Relaxed structures from a DFT study of these cases:
- MoCl5 adsorbed on a full inhibitor layer of acetic acid (bound by AcOH + OH* → C2H3O2* + H2O; 3.9 per nm²) on amorphous Ta2O5 with 4.7 OH per nm²
- the reaction [C2H3O2]* + MoCl5 → Cl* + [C2H3O2]MoCl4* at a full inhibitor layer of acetic acid (bound by AcOH + OH* → C2H3O2* + H2O; 3.9 per nm²) on amorphous Ta2O5 with 4.7 OH per nm²
- the reaction MoCl5 → MoCl4* + Cl* at a full inhibitor layer of acetic acid (bound by AcOH + OH* → C2H3O2* + H2O; 3.9 per nm²) on amorphous Ta2O5 with 4.7 OH per nm²
- MoCl5 adsorbed on a full inhibitor layer of acetic acid (bound by AcOH + OH* → C2H3O2* + H2O; 3.9 per nm²), less one molecule per cell, on amorphous Ta2O5 with 4.7 OH per nm²
- the reaction [C2H3O2]* + MoCl5 → Cl* + [C2H3O2]MoCl4* at a full inhibitor layer of acetic acid (bound by AcOH + OH* → C2H3O2* + H2O; 3.9 per nm²), less one molecule per cell, on amorphous Ta2O5 with 4.7 OH per nm²
- the reaction MoCl5 → MoCl4* + Cl* at a full inhibitor layer of acetic acid (bound by AcOH + OH* → C2H3O2* + H2O; 3.9 per nm²), less one molecule per cell, on amorphous Ta2O5 with 4.7 OH per nm²
- the reaction O-H* + MoCl5 → O-MoCl4* + HCl at a full inhibitor layer of acetic acid (bound by AcOH + OH* → C2H3O2* + H2O; 3.9 per nm²), less one molecule per cell, on amorphous Ta2O5 with 4.7 OH per nm²

They can include metastable forms and reference structures, such as a clean host or a free molecule. Learned potentials proposed many of the starting structures, and made any amorphous part.

A slab (C8Cl5H20MoO70Ta24, net moment 1 μB), relaxed in r2SCAN+rVV10 with the first 49 atoms held:
128
Lattice="11.1278 0 0 -0.443 11.4116 0 0 0 27.5" pbc="T T F"
H 3.724 9.519 6
H 2.882 7.387 6.176
O 2.842 9.295 6.318
O 2.924 6.495 6.567
H 0.595 9.244 6.573
H 1.854 0.684 7.546
O 0.745 9.534 7.479
H 6.773 5.905 7.679
O 9.882 7.999 7.74
O 7.698 6.181 7.752
O 4.599 10.291 7.785
O 2.536 0.328 8.125
O 4.84 5.154 8.054
Ta 2.679 9.712 8.248
Ta 3.183 6.081 8.387
O 7.596 0.341 8.471
O 9.711 10.951 8.577
H 5.228 4.593 8.747
O 1.61 5.16 8.701
O 10.525 2.332 8.774
O 10.202 5.142 8.752
Ta 9.133 6.652 8.841
O 3.209 7.957 8.753
Ta 5.841 0.005 9.033
O 1.934 2.64 8.963
Ta 10.502 9.309 9.037
O 4.866 1.625 9.154
Ta 9.224 1.087 9.33
Ta 0.371 3.85 9.551
O 7.918 2.576 9.663
O 1.227 9.525 9.707
Ta 3.028 1.444 9.814
O 8.508 8.423 9.819
O 3.427 10.754 9.916
O -0.254 7.551 10.129
O 3.652 5.793 10.381
O 8.093 5.995 10.474
O 5.946 4.169 10.618
O 5.814 10.594 10.649
Ta 7.89 4.029 10.814
O 9.86 3.814 10.904
O 9.649 0.663 11.041
O 5.704 8.032 10.97
O 10.435 9.963 11.014
O 1.763 1.004 11.234
O 3.557 2.826 11.165
O 1.224 3.877 11.188
Ta 7.494 7.897 11.373
O 2.809 8.551 11.393
Ta 4.333 4.617 11.559
Ta 0.786 8.444 11.56
Ta 4.358 9.535 11.58
Ta 0.233 0.012 12.22
O -0.06 2.033 12.531
O 1.306 6.769 12.465
O 7.721 9.403 12.458
O 7.996 3.504 12.568
O 3.738 11.109 12.575
Ta 1.94 2.701 12.719
O 10.26 8.056 12.749
O 1.003 9.987 12.706
O 5.381 5.543 12.866
Ta 10.019 3.574 12.985
O 2.933 4.592 12.991
O 9.961 5.418 12.988
O 7.702 6.824 13
O 4.885 8.927 13.35
O 1.59 0.873 13.734
O 3.541 2.248 13.693
O 9.727 11.109 13.695
O 0.77 3.913 13.82
Ta 1.732 5.842 14.025
Ta 9.65 6.967 14.121
Ta 3.444 0.338 14.158
Ta 8.234 10.141 14.164
Ta 6.548 5.887 14.318
O 6.743 11.288 14.279
O 3.015 7.101 14.544
O 9.31 3.089 14.71
O 2.924 9.94 14.948
O 6.386 4.092 14.998
O 0.159 6.605 14.953
O 8.68 8.461 14.953
Ta 4.183 8.554 15.068
O 8.335 5.666 15.169
O 4.948 0.717 15.28
O 5.647 7.091 15.337
H 4.269 3.373 15.665
O 2.189 4.913 15.85
Ta 7.963 3.594 15.915
Ta 6.534 0.111 16.133
O 8.077 10.718 16.13
O 5.39 9.69 16.175
O 7.36 1.921 16.418
C 2.508 3.974 16.623
C 3.935 3.569 16.684
Cl 2.333 0.564 16.909
H 8.435 10.284 16.91
O 3.486 7.905 17.035
H 4.511 4.423 17.051
H 4.119 2.703 17.309
Cl 10.378 1.391 17.407
O 1.614 3.434 17.351
O 9.23 4.289 17.434
O 7.116 4.708 17.632
H 5.461 8.929 17.556
O 5.273 0.669 17.878
C 8.292 4.892 18.071
C 4.032 7.867 18.152
O 6.694 11.049 18.185
O 5.182 8.421 18.394
Mo 1.188 1.854 18.535
C 6.088 0.158 18.697
H 8.874 6.765 18.771
H 2.734 6.388 18.947
C 8.597 5.797 19.2
C 3.367 7.199 19.3
Cl 3.117 2.469 19.692
H 9.449 5.423 19.762
H 7.722 5.935 19.829
H 2.727 7.94 19.787
Cl 0.661 11.375 19.845
Cl -0.076 3.145 19.984
H 4.097 6.848 20.025
C 5.86 0.16 20.163
H 4.795 0.209 20.377
H 6.333 1.051 20.582
H 5.883 10.698 20.614

A slab (C8Cl5H20MoO70Ta24, net moment 1 μB), relaxed in r2SCAN+rVV10 with the first 49 atoms held:
128
Lattice="11.1278 0 0 -0.443 11.4116 0 0 0 27.5" pbc="T T F"
H 3.724 9.519 6
H 2.882 7.387 6.176
O 2.842 9.295 6.318
O 2.924 6.495 6.567
H 0.595 9.244 6.573
H 1.854 0.684 7.546
O 0.745 9.534 7.479
H 6.773 5.905 7.679
O 9.882 7.999 7.74
O 7.698 6.181 7.752
O 4.599 10.291 7.785
O 2.536 0.328 8.125
O 4.84 5.154 8.054
Ta 2.679 9.712 8.248
Ta 3.183 6.081 8.387
O 7.596 0.341 8.471
O 9.711 10.951 8.577
H 5.228 4.593 8.747
O 1.61 5.16 8.701
O 10.525 2.332 8.774
O 10.202 5.142 8.752
Ta 9.133 6.652 8.841
O 3.209 7.957 8.753
Ta 5.841 0.005 9.033
O 1.934 2.64 8.963
Ta 10.502 9.309 9.037
O 4.866 1.625 9.154
Ta 9.224 1.087 9.33
Ta 0.371 3.85 9.551
O 7.918 2.576 9.663
O 1.227 9.525 9.707
Ta 3.028 1.444 9.814
O 8.508 8.423 9.819
O 3.427 10.754 9.916
O -0.254 7.551 10.129
O 3.652 5.793 10.381
O 8.093 5.995 10.474
O 5.946 4.169 10.618
O 5.814 10.594 10.649
Ta 7.89 4.029 10.814
O 9.86 3.814 10.904
O 9.649 0.663 11.041
O 5.704 8.032 10.97
O 10.435 9.963 11.014
O 1.763 1.004 11.234
O 3.557 2.826 11.165
O 1.224 3.877 11.188
Ta 7.494 7.897 11.373
O 2.809 8.551 11.393
Ta 4.334 4.618 11.56
Ta 0.787 8.444 11.561
Ta 4.358 9.536 11.581
Ta 0.232 0.013 12.22
O -0.059 2.032 12.531
O 1.311 6.774 12.477
O 7.721 9.404 12.455
O 7.996 3.504 12.567
O 3.741 11.113 12.571
Ta 1.941 2.701 12.719
O 1.004 9.989 12.704
O 10.263 8.058 12.752
O 5.378 5.55 12.866
Ta 10.023 3.578 12.981
O 2.934 4.593 12.992
O 9.959 5.423 12.983
O 7.7 6.827 13.001
O 4.882 8.927 13.354
O 1.589 0.874 13.736
O 3.54 2.252 13.695
O 9.727 11.108 13.696
O 0.769 3.915 13.816
Ta 1.736 5.839 14.032
Ta 9.653 6.966 14.121
Ta 3.444 0.337 14.155
Ta 8.234 10.138 14.161
Ta 6.542 5.896 14.321
O 6.74 11.283 14.277
O 3.025 7.088 14.56
O 9.316 3.097 14.702
O 8.678 8.458 14.948
O 2.922 9.939 14.926
O 6.376 4.104 15.003
O 0.16 6.601 14.957
Ta 4.183 8.553 15.074
O 8.331 5.665 15.168
O 4.946 0.72 15.276
O 5.644 7.099 15.347
H 4.275 3.312 15.73
Ta 7.964 3.603 15.902
O 2.179 4.886 15.858
Ta 6.533 0.117 16.128
O 8.063 10.695 16.13
O 5.364 9.705 16.196
O 7.374 1.921 16.388
C 2.511 3.966 16.645
C 3.944 3.588 16.733
Cl 2.377 0.515 16.924
H 8.402 10.235 16.904
H 4.51 4.477 17.022
O 3.358 8.007 17.024
Cl 10.412 1.38 17.26
H 4.139 2.776 17.423
O 1.624 3.408 17.371
O 9.265 4.273 17.414
O 7.15 4.653 17.66
H 5.209 9.164 17.669
O 5.315 0.747 17.881
C 8.329 4.814 18.103
C 3.671 8.237 18.205
O 6.717 11.094 18.185
Mo 1.153 1.8 18.498
O 4.775 8.84 18.532
C 6.153 0.274 18.701
H 2.245 6.934 19.069
C 8.615 5.581 19.336
C 2.77 7.854 19.318
H 9.654 5.898 19.355
H 7.931 6.424 19.41
H 2.026 8.651 19.418
Cl 3.049 2.322 19.735
Cl 0.485 11.296 19.772
Cl 10.985 3.082 19.929
C 5.987 0.395 20.17
H 8.442 4.925 20.193
H 3.313 7.765 20.255
H 5.909 1.45 20.434
H 4.599 11.342 20.456
H 6.375 11.341 20.691

A slab (C8H20O70Ta24), relaxed in r2SCAN+rVV10 with the first 49 atoms held:
122
Lattice="11.1278 0 0 -0.443 11.4116 0 0 0 27.5" pbc="T T F"
H 3.724 9.519 6
H 2.882 7.387 6.176
O 2.842 9.295 6.318
O 2.924 6.495 6.567
H 0.595 9.244 6.573
H 1.854 0.684 7.546
O 0.745 9.534 7.479
H 6.773 5.905 7.679
O 9.882 7.999 7.74
O 7.698 6.181 7.752
O 4.599 10.291 7.785
O 2.536 0.328 8.125
O 4.84 5.154 8.054
Ta 2.679 9.712 8.248
Ta 3.183 6.081 8.387
O 7.596 0.341 8.471
O 9.711 10.951 8.577
H 5.228 4.593 8.747
O 1.61 5.16 8.701
O 10.525 2.332 8.774
O 10.202 5.142 8.752
Ta 9.133 6.652 8.841
O 3.209 7.957 8.753
Ta 5.841 0.005 9.033
O 1.934 2.64 8.963
Ta 10.502 9.309 9.037
O 4.866 1.625 9.154
Ta 9.224 1.087 9.33
Ta 0.371 3.85 9.551
O 7.918 2.576 9.663
O 1.227 9.525 9.707
Ta 3.028 1.444 9.814
O 8.508 8.423 9.819
O 3.427 10.754 9.916
O -0.254 7.551 10.129
O 3.652 5.793 10.381
O 8.093 5.995 10.474
O 5.946 4.169 10.618
O 5.814 10.594 10.649
Ta 7.89 4.029 10.814
O 9.86 3.814 10.904
O 9.649 0.663 11.041
O 5.704 8.032 10.97
O 10.435 9.963 11.014
O 1.763 1.004 11.234
O 3.557 2.826 11.165
O 1.224 3.877 11.188
Ta 7.494 7.897 11.373
O 2.809 8.551 11.393
Ta 4.328 4.611 11.56
Ta 0.783 8.418 11.572
Ta 4.362 9.523 11.555
Ta 0.24 0 12.215
O -0.051 2.025 12.546
O 1.287 6.792 12.495
O 7.698 9.409 12.462
O 3.781 11.155 12.5
O 7.976 3.499 12.563
Ta 1.93 2.73 12.724
O 10.219 8.058 12.733
O 1.006 9.985 12.71
O 5.374 5.506 12.9
Ta 10.011 3.568 12.982
O 2.907 4.618 12.966
O 9.923 5.412 12.992
O 7.671 6.828 13.01
O 4.869 8.984 13.349
O 3.563 2.285 13.656
O 9.722 11.097 13.689
O 1.622 0.883 13.768
O 0.747 3.928 13.819
Ta 3.491 0.376 14.064
Ta 1.749 5.837 14.089
Ta 9.632 6.97 14.111
Ta 8.215 10.156 14.163
O 6.728 11.33 14.278
Ta 6.511 5.906 14.352
O 2.993 7.202 14.516
O 9.263 3.043 14.67
O 0.132 6.605 14.947
O 8.661 8.477 14.949
O 2.918 10.045 14.985
Ta 4.152 8.614 15.061
O 6.313 4.179 15.178
O 8.326 5.651 15.172
O 4.906 0.783 15.299
O 5.628 7.162 15.324
O 2.288 4.989 15.78
Ta 7.978 3.616 15.913
Ta 6.507 0.166 16.111
O 8.071 10.75 16.134
O 5.391 9.747 16.176
O 7.358 1.952 16.432
H 3.81 3.073 16.434
H 8.356 10.224 16.886
C 2.441 4.63 17.04
O 3.492 7.967 17.046
O 9.63 3.977 17.214
C 3.64 3.753 17.269
H 4.527 4.393 17.325
H 5.453 9.033 17.524
O 7.651 4.626 17.8
O 5.181 0.675 17.881
O 1.697 5.003 17.927
C 8.907 4.609 18.048
H 3.542 3.205 18.202
C 4.038 7.971 18.164
O 6.667 11.163 18.184
O 5.18 8.549 18.388
C 6.039 0.229 18.688
H 10.577 5.376 19.082
H 2.459 6.863 19.052
C 9.501 5.29 19.22
C 3.411 7.302 19.333
H 9.029 6.264 19.353
H 4.081 6.515 19.684
H 9.289 4.699 20.114
H 3.304 8.022 20.145
C 5.839 0.239 20.163
H 4.875 0.67 20.418
H 5.466 10.626 20.532
H 6.643 0.808 20.63

A slab (C8H20O70Ta24), relaxed in r2SCAN+rVV10 with the first 49 atoms held:
122
Lattice="11.1278 0 0 -0.443 11.4116 0 0 0 27.5" pbc="T T F"
H 3.724 9.519 6
H 2.882 7.387 6.176
O 2.842 9.295 6.318
O 2.924 6.495 6.567
H 0.595 9.244 6.573
H 1.854 0.684 7.546
O 0.745 9.534 7.479
H 6.773 5.905 7.679
O 9.882 7.999 7.74
O 7.698 6.181 7.752
O 4.599 10.291 7.785
O 2.536 0.328 8.125
O 4.84 5.154 8.054
Ta 2.679 9.712 8.248
Ta 3.183 6.081 8.387
O 7.596 0.341 8.471
O 9.711 10.951 8.577
H 5.228 4.593 8.747
O 1.61 5.16 8.701
O 10.525 2.332 8.774
O 10.202 5.142 8.752
Ta 9.133 6.652 8.841
O 3.209 7.957 8.753
Ta 5.841 0.005 9.033
O 1.934 2.64 8.963
Ta 10.502 9.309 9.037
O 4.866 1.625 9.154
Ta 9.224 1.087 9.33
Ta 0.371 3.85 9.551
O 7.918 2.576 9.663
O 1.227 9.525 9.707
Ta 3.028 1.444 9.814
O 8.508 8.423 9.819
O 3.427 10.754 9.916
O -0.254 7.551 10.129
O 3.652 5.793 10.381
O 8.093 5.995 10.474
O 5.946 4.169 10.618
O 5.814 10.594 10.649
Ta 7.89 4.029 10.814
O 9.86 3.814 10.904
O 9.649 0.663 11.041
O 5.704 8.032 10.97
O 10.435 9.963 11.014
O 1.763 1.004 11.234
O 3.557 2.826 11.165
O 1.224 3.877 11.188
Ta 7.494 7.897 11.373
O 2.809 8.551 11.393
Ta 4.328 4.612 11.56
Ta 0.784 8.419 11.571
Ta 4.362 9.524 11.555
Ta 0.241 0 12.214
O -0.05 2.025 12.547
O 1.287 6.793 12.495
O 7.698 9.408 12.463
O 3.783 11.158 12.499
O 7.976 3.498 12.562
Ta 1.93 2.731 12.725
O 10.217 8.057 12.733
O 1.005 9.984 12.71
O 5.373 5.507 12.9
Ta 10.009 3.566 12.982
O 2.906 4.62 12.965
O 9.921 5.411 12.994
O 7.669 6.828 13.012
O 4.867 8.984 13.349
O 3.564 2.29 13.659
O 9.723 11.097 13.689
O 1.626 0.884 13.767
O 0.748 3.928 13.82
Ta 3.495 0.38 14.063
Ta 1.748 5.839 14.088
Ta 9.631 6.97 14.111
Ta 8.217 10.155 14.164
O 6.731 11.329 14.28
Ta 6.508 5.907 14.353
O 2.992 7.199 14.52
O 9.261 3.039 14.668
O 0.131 6.604 14.947
O 8.662 8.476 14.953
O 2.92 10.049 14.982
Ta 4.149 8.616 15.062
O 6.313 4.176 15.174
O 8.323 5.65 15.175
O 4.91 0.784 15.301
O 5.621 7.159 15.328
O 2.289 4.983 15.778
Ta 7.976 3.616 15.911
Ta 6.509 0.164 16.114
O 8.075 10.751 16.135
O 5.393 9.743 16.176
O 7.357 1.952 16.434
H 3.865 3.108 16.35
H 8.362 10.226 16.887
C 2.482 4.626 17.03
O 3.453 8.013 17.043
C 3.669 3.724 17.228
O 9.643 3.974 17.202
H 4.552 4.354 17.374
H 5.435 9.028 17.532
O 7.666 4.612 17.803
O 5.182 0.666 17.885
O 1.78 5.02 17.944
C 8.923 4.598 18.043
H 3.537 3.108 18.114
C 3.965 8.05 18.177
O 6.672 11.165 18.186
O 5.13 8.578 18.404
C 6.044 0.229 18.692
H 10.601 5.303 19.113
H 2.774 6.555 19.083
C 9.519 5.279 19.215
H 9.103 6.283 19.295
C 3.24 7.504 19.351
H 2.431 8.2 19.587
H 9.234 4.737 20.119
C 5.847 0.242 20.167
H 3.899 7.412 20.21
H 4.898 0.704 20.425
H 5.438 10.626 20.532
H 6.672 0.781 20.635

A slab (C8Cl5H20MoO70Ta24, net moment 1 μB), relaxed in r2SCAN+rVV10 with the first 49 atoms held:
128
Lattice="11.1278 0 0 -0.443 11.4116 0 0 0 27.5" pbc="T T F"
H 3.724 9.519 6
H 2.882 7.387 6.176
O 2.842 9.295 6.318
O 2.924 6.495 6.567
H 0.595 9.244 6.573
H 1.854 0.684 7.546
O 0.745 9.534 7.479
H 6.773 5.905 7.679
O 9.882 7.999 7.74
O 7.698 6.181 7.752
O 4.599 10.291 7.785
O 2.536 0.328 8.125
O 4.84 5.154 8.054
Ta 2.679 9.712 8.248
Ta 3.183 6.081 8.387
O 7.596 0.341 8.471
O 9.711 10.951 8.577
H 5.228 4.593 8.747
O 1.61 5.16 8.701
O 10.525 2.332 8.774
O 10.202 5.142 8.752
Ta 9.133 6.652 8.841
O 3.209 7.957 8.753
Ta 5.841 0.005 9.033
O 1.934 2.64 8.963
Ta 10.502 9.309 9.037
O 4.866 1.625 9.154
Ta 9.224 1.087 9.33
Ta 0.371 3.85 9.551
O 7.918 2.576 9.663
O 1.227 9.525 9.707
Ta 3.028 1.444 9.814
O 8.508 8.423 9.819
O 3.427 10.754 9.916
O -0.254 7.551 10.129
O 3.652 5.793 10.381
O 8.093 5.995 10.474
O 5.946 4.169 10.618
O 5.814 10.594 10.649
Ta 7.89 4.029 10.814
O 9.86 3.814 10.904
O 9.649 0.663 11.041
O 5.704 8.032 10.97
O 10.435 9.963 11.014
O 1.763 1.004 11.234
O 3.557 2.826 11.165
O 1.224 3.877 11.188
Ta 7.494 7.897 11.373
O 2.809 8.551 11.393
Ta 4.329 4.608 11.548
Ta 0.781 8.415 11.602
Ta 4.326 9.559 11.637
Ta 0.24 0.007 12.193
O -0.042 2.059 12.472
O 7.748 9.364 12.486
O 7.983 3.618 12.603
O 1.356 6.83 12.582
Ta 1.925 2.73 12.683
O 1.009 9.994 12.701
O 3.656 11.03 12.718
O 10.267 8.085 12.803
O 5.404 5.439 12.891
O 10.034 5.436 12.926
Ta 10.047 3.587 12.967
O 2.929 4.581 12.965
O 7.744 6.74 12.953
O 4.817 8.915 13.47
O 9.715 11.165 13.628
O 1.653 0.952 13.67
O 3.684 2.316 13.694
O 0.782 3.896 13.812
Ta 1.795 5.789 14.146
Ta 9.698 6.917 14.132
Ta 8.35 10.047 14.207
Ta 3.518 0.592 14.251
Ta 6.68 5.701 14.252
O 6.844 11.138 14.331
O 9.366 2.935 14.633
O 3.072 7.114 14.657
O 8.535 8.291 14.925
O 0.169 6.446 14.995
O 6.465 3.982 15.088
O 8.459 5.509 15.103
Ta 4.433 8.318 15.202
O 5.099 0.555 15.278
O 5.833 6.965 15.273
Cl 0.009 9.492 15.556
O 2.361 4.843 15.762
Ta 8.101 3.458 15.909
O 2.931 9.558 15.851
O 5.575 9.571 16.249
O 8.239 10.672 16.173
Ta 6.244 11.389 16.203
H 4.22 3.175 16.253
O 7.55 1.789 16.425
Cl 2.395 0.783 16.48
H 8.735 10.354 16.937
C 2.657 4.458 16.999
C 4 3.8 17.117
H 4.762 4.584 17.135
O 9.655 3.96 17.241
O 4.164 7.374 17.18
Mo 1.68 9.717 17.183
H 6.008 8.679 17.589
O 7.638 4.59 17.713
O 5.488 0.799 17.845
O 1.913 4.65 17.935
Cl 1.21 7.617 17.865
H 4.061 3.216 18.032
C 8.885 4.65 17.992
C 4.859 7.335 18.209
O 6.792 11.015 18.26
O 5.938 8.049 18.362
Cl 0.041 10.747 18.497
H 9.678 6.472 18.599
C 6.261 0.301 18.713
Cl 3.185 9.927 18.957
C 9.434 5.509 19.06
H 3.568 5.949 19.171
C 4.518 6.447 19.347
H 10.367 5.091 19.432
H 5.317 5.711 19.461
H 8.702 5.677 19.845
C 6.094 0.528 20.167
H 4.482 7.042 20.26
H 5.135 0.997 20.372
H 6.909 1.169 20.512
H 5.735 10.989 20.693

A slab (C8Cl5H20MoO70Ta24, net moment 1 μB), relaxed in r2SCAN+rVV10 with the first 49 atoms held:
128
Lattice="11.1278 0 0 -0.443 11.4116 0 0 0 27.5" pbc="T T F"
H 3.724 9.519 6
H 2.882 7.387 6.176
O 2.842 9.295 6.318
O 2.924 6.495 6.567
H 0.595 9.244 6.573
H 1.854 0.684 7.546
O 0.745 9.534 7.479
H 6.773 5.905 7.679
O 9.882 7.999 7.74
O 7.698 6.181 7.752
O 4.599 10.291 7.785
O 2.536 0.328 8.125
O 4.84 5.154 8.054
Ta 2.679 9.712 8.248
Ta 3.183 6.081 8.387
O 7.596 0.341 8.471
O 9.711 10.951 8.577
H 5.228 4.593 8.747
O 1.61 5.16 8.701
O 10.525 2.332 8.774
O 10.202 5.142 8.752
Ta 9.133 6.652 8.841
O 3.209 7.957 8.753
Ta 5.841 0.005 9.033
O 1.934 2.64 8.963
Ta 10.502 9.309 9.037
O 4.866 1.625 9.154
Ta 9.224 1.087 9.33
Ta 0.371 3.85 9.551
O 7.918 2.576 9.663
O 1.227 9.525 9.707
Ta 3.028 1.444 9.814
O 8.508 8.423 9.819
O 3.427 10.754 9.916
O -0.254 7.551 10.129
O 3.652 5.793 10.381
O 8.093 5.995 10.474
O 5.946 4.169 10.618
O 5.814 10.594 10.649
Ta 7.89 4.029 10.814
O 9.86 3.814 10.904
O 9.649 0.663 11.041
O 5.704 8.032 10.97
O 10.435 9.963 11.014
O 1.763 1.004 11.234
O 3.557 2.826 11.165
O 1.224 3.877 11.188
Ta 7.494 7.897 11.373
O 2.809 8.551 11.393
Ta 4.329 4.607 11.548
Ta 0.781 8.416 11.602
Ta 4.326 9.558 11.637
Ta 0.239 0.008 12.193
O -0.04 2.059 12.471
O 7.75 9.362 12.487
O 7.98 3.623 12.603
O 1.357 6.83 12.584
Ta 1.926 2.73 12.684
O 1.009 9.994 12.7
O 3.656 11.029 12.719
O 10.266 8.084 12.802
O 5.405 5.429 12.897
O 10.034 5.435 12.926
Ta 10.046 3.585 12.967
O 2.929 4.581 12.965
O 7.741 6.739 12.953
O 4.816 8.913 13.47
O 9.714 11.167 13.625
O 1.654 0.951 13.67
O 3.685 2.316 13.693
O 0.782 3.896 13.813
Ta 1.794 5.789 14.146
Ta 9.699 6.915 14.133
Ta 8.353 10.044 14.21
Ta 3.52 0.593 14.252
Ta 6.681 5.7 14.256
O 6.844 11.13 14.332
O 9.36 2.919 14.619
O 3.071 7.112 14.66
O 8.533 8.287 14.926
O 0.17 6.447 14.996
O 6.469 3.987 15.107
O 8.462 5.505 15.103
Ta 4.432 8.318 15.203
O 5.102 0.557 15.278
O 5.832 6.964 15.275
Cl 0.007 9.494 15.544
O 2.357 4.841 15.765
O 2.928 9.566 15.843
Ta 8.11 3.453 15.91
H 4.232 3.201 16.249
O 5.572 9.57 16.25
O 8.239 10.669 16.175
Ta 6.244 11.388 16.203
O 7.557 1.784 16.424
Cl 2.396 0.792 16.48
H 8.741 10.359 16.939
C 2.652 4.463 17.003
C 3.992 3.796 17.128
O 9.759 3.926 17.16
H 4.754 4.578 17.195
O 4.152 7.381 17.181
Mo 1.676 9.73 17.173
H 6 8.678 17.596
O 7.765 4.53 17.743
O 5.491 0.804 17.845
O 1.913 4.667 17.94
Cl 1.199 7.634 17.865
H 4.03 3.182 18.024
C 9.029 4.584 17.969
C 4.832 7.351 18.22
O 6.789 11.011 18.26
O 5.919 8.054 18.375
Cl 0.026 10.762 18.48
C 6.26 0.301 18.712
H 9.553 6.443 18.752
Cl 3.174 9.948 18.952
C 9.613 5.394 19.056
H 3.572 5.91 19.146
H 10.659 5.132 19.196
C 4.455 6.501 19.375
H 5.3 5.861 19.638
H 9.03 5.284 19.969
C 6.094 0.527 20.167
H 4.258 7.156 20.226
H 5.133 0.991 20.373
H 6.906 1.173 20.509
H 5.743 10.989 20.693

A slab (C8Cl5H20MoO70Ta24, net moment 1 μB), relaxed in r2SCAN+rVV10 with the first 49 atoms held:
128
Lattice="11.1278 0 0 -0.443 11.4116 0 0 0 27.5" pbc="T T F"
H 3.724 9.519 6
H 2.882 7.387 6.176
O 2.842 9.295 6.318
O 2.924 6.495 6.567
H 0.595 9.244 6.573
H 1.854 0.684 7.546
O 0.745 9.534 7.479
H 6.773 5.905 7.679
O 9.882 7.999 7.74
O 7.698 6.181 7.752
O 4.599 10.291 7.785
O 2.536 0.328 8.125
O 4.84 5.154 8.054
Ta 2.679 9.712 8.248
Ta 3.183 6.081 8.387
O 7.596 0.341 8.471
O 9.711 10.951 8.577
H 5.228 4.593 8.747
O 1.61 5.16 8.701
O 10.525 2.332 8.774
O 10.202 5.142 8.752
Ta 9.133 6.652 8.841
O 3.209 7.957 8.753
Ta 5.841 0.005 9.033
O 1.934 2.64 8.963
Ta 10.502 9.309 9.037
O 4.866 1.625 9.154
Ta 9.224 1.087 9.33
Ta 0.371 3.85 9.551
O 7.918 2.576 9.663
O 1.227 9.525 9.707
Ta 3.028 1.444 9.814
O 8.508 8.423 9.819
O 3.427 10.754 9.916
O -0.254 7.551 10.129
O 3.652 5.793 10.381
O 8.093 5.995 10.474
O 5.946 4.169 10.618
O 5.814 10.594 10.649
Ta 7.89 4.029 10.814
O 9.86 3.814 10.904
O 9.649 0.663 11.041
O 5.704 8.032 10.97
O 10.435 9.963 11.014
O 1.763 1.004 11.234
O 3.557 2.826 11.165
O 1.224 3.877 11.188
Ta 7.494 7.897 11.373
O 2.809 8.551 11.393
Ta 4.332 4.61 11.555
Ta 0.783 8.411 11.595
Ta 4.344 9.543 11.59
Ta 0.232 0.013 12.174
O -0.074 2.04 12.487
O 1.283 6.796 12.519
O 7.712 9.421 12.5
O 7.968 3.521 12.568
O 3.696 11.113 12.587
Ta 1.923 2.714 12.711
O 1.027 9.999 12.692
O 10.215 8.108 12.816
O 5.377 5.492 12.9
Ta 10.011 3.556 12.988
O 2.919 4.577 12.967
O 9.946 5.417 12.954
O 7.682 6.827 12.998
O 4.898 8.979 13.361
O 9.759 11.088 13.644
O 1.513 0.873 13.72
O 3.509 2.197 13.678
O 0.744 3.903 13.814
Ta 3.296 0.295 14.135
Ta 1.783 5.791 14.102
Ta 9.675 6.899 14.137
Ta 8.37 10.009 14.175
Ta 6.541 5.875 14.338
O 3.044 7.141 14.495
O 9.264 2.986 14.65
O 6.996 11.13 14.733
O 0.158 6.509 14.967
O 8.675 8.39 15.044
O 2.921 9.943 14.959
O 8.351 5.618 15.138
Ta 4.185 8.548 15.079
O 6.348 4.15 15.175
O 5.696 7.15 15.315
O 4.738 0.77 15.424
O 2.334 4.931 15.757
Ta 7.993 3.559 15.926
Ta 6.285 0.187 16.217
O 5.31 9.75 16.231
O 9.261 10.761 16.197
O 7.339 1.895 16.404
H 3.909 3.091 16.403
Cl 1.657 0.681 16.731
Cl 0.566 8.958 16.903
O 9.73 4.094 17.041
C 2.48 4.573 17.03
O 3.525 7.868 17.021
C 3.679 3.704 17.273
H 4.54 4.359 17.444
Mo 10.448 10.829 17.406
H 5.38 9.002 17.683
O 7.755 4.528 17.794
C 9.031 4.664 17.935
O 1.726 4.958 17.896
O 6.949 11.005 17.985
O 5.49 0.613 18.162
H 3.529 3.091 18.159
C 3.878 8.021 18.207
O 4.993 8.615 18.527
Cl 10.352 1.353 18.64
H 9.733 6.494 18.633
C 6.512 0.111 18.747
C 9.637 5.467 19.009
H 2.634 6.559 19.09
H 10.642 5.104 19.215
C 3.03 7.549 19.321
Cl 9.745 9.654 19.266
H 2.168 8.221 19.374
H 1.268 1.722 19.668
H 9.001 5.484 19.891
C 6.673 0.115 20.216
H 3.57 7.57 20.264
Cl 2.323 1.669 20.418
H 7.668 0.491 20.46
H 6.185 10.493 20.566
H 5.894 0.704 20.69
